Relaxed point defects in Hf3N6Mg2Li2 (P3m1)

Each is one defect in a periodic cell, named by the atoms that it adds and removes. Nearby atoms may have rearranged, and its site needn't be the most stable one. Unless it was free, the lattice is the bulk crystal's, which may come from another functional.

One N vacancy (Hf27Li18Mg18N53), relaxed in r2SCAN:
116
Lattice="-9.7481 0 0 4.8741 -8.4421 0 -14.6222 8.4421 16.41" pbc="T T T"
Hf 0 -5.647 0.076
Hf -8.107 -2.805 0.076
Hf -4.874 -2.811 0.051
Hf -1.641 -2.805 0.076
Hf -6.496 -0.002 0.051
Hf -3.252 -0.002 0.051
N 0 -3.752 1.049
N -1.636 -6.557 1.052
N 1.636 -6.557 1.052
N -6.501 -3.766 1.052
N -3.247 -3.766 1.052
N -8.137 -0.933 1.052
N -4.874 -0.938 1.065
N -1.611 -0.933 1.052
Mg -4.874 -6.566 2.884
Mg -1.634 -6.563 3.036
Mg 1.634 -6.563 3.036
Mg -6.497 -3.762 3.036
Mg -3.251 -3.762 3.036
Mg 0 -3.752 3.038
Mg -8.131 -0.931 3.036
Mg -4.874 -0.938 3.047
Mg -1.617 -0.931 3.036
N -8.123 -4.69 4.146
N -4.874 -4.689 4.149
N -1.625 -4.69 4.146
N -9.748 -1.876 4.146
N -6.501 -1.877 4.149
N -3.247 -1.877 4.149
N -11.374 0.938 4.149
N -8.123 0.938 4.149
N -4.874 0.94 4.149
Hf -11.374 -2.813 5.502
Hf -8.122 -2.813 5.502
Hf -4.874 -2.817 5.502
Hf -12.995 0.001 5.502
Hf -9.748 0.01 5.482
Hf -6.501 0.001 5.502
Hf -14.622 2.812 5.502
Hf -11.364 2.809 5.482
Hf -8.132 2.809 5.482
N -9.748 -3.752 6.504
N -6.5 -3.754 6.502
N -3.249 -3.754 6.502
N -11.371 -0.938 6.502
N -8.125 -0.938 6.502
N -4.874 -0.938 6.505
N -12.996 1.878 6.502
N -9.748 1.876 6.498
N -6.5 1.878 6.502
Mg -9.748 -3.752 8.485
Mg -6.501 -3.752 8.482
Mg -3.248 -3.752 8.482
Mg -11.372 -0.939 8.482
Mg -8.125 -0.939 8.482
Mg -4.874 -0.938 8.484
Mg -12.998 1.878 8.482
Mg -9.748 1.876 8.478
Mg -6.498 1.878 8.482
N -12.996 -1.877 9.605
N -9.748 -1.877 9.608
N -6.5 -1.877 9.605
N -14.622 0.94 9.605
N -11.372 0.938 9.603
N -8.124 0.938 9.603
N -16.246 3.752 9.608
N -12.998 3.752 9.608
N -9.748 3.752 9.603
Hf -11.373 -2.814 10.937
Hf -8.123 -2.814 10.937
Hf -4.874 -2.816 10.93
Hf -12.996 0.001 10.93
Hf -9.748 0 10.93
Hf -6.5 0.001 10.93
Hf -14.622 2.814 10.937
Hf -11.373 2.814 10.93
Hf -8.123 2.814 10.93
N -14.622 -0.938 12.039
N -9.748 1.876 12.047
N -11.373 -0.936 12.052
N -8.123 -0.936 12.052
N -16.249 1.875 12.052
N -12.996 1.875 12.052
N -17.874 4.689 12.052
N -14.622 4.69 12.057
N -11.371 4.689 12.052
Li -17.89 0.949 13.083
Li -14.622 0.915 13.072
Li -11.355 0.949 13.083
Li -19.496 3.731 13.083
Li -16.255 3.747 13.08
Li -12.989 3.747 13.08
Li -21.101 6.577 13.072
Li -17.891 6.577 13.072
Li -14.622 6.576 13.08
Li -14.622 -0.938 14.434
Li -11.409 -0.948 14.389
Li -8.087 -0.948 14.389
Li -16.22 1.849 14.389
Li -13.024 1.849 14.389
Li -9.748 1.876 14.437
Li -17.882 4.727 14.389
Li -14.622 4.69 14.432
Li -11.363 4.727 14.389
N -14.622 0.935 15.13
N -16.273 3.737 15.131
N -12.972 3.737 15.131
N -21.118 6.568 15.13
N -17.874 6.568 15.13
N -14.622 6.596 15.131
N -17.894 0.951 15.154
N -11.35 0.951 15.154
N -19.496 3.726 15.154
Hf -17.792 2.86 16.352
Hf -11.453 2.86 16.352
Hf -14.622 8.35 16.352
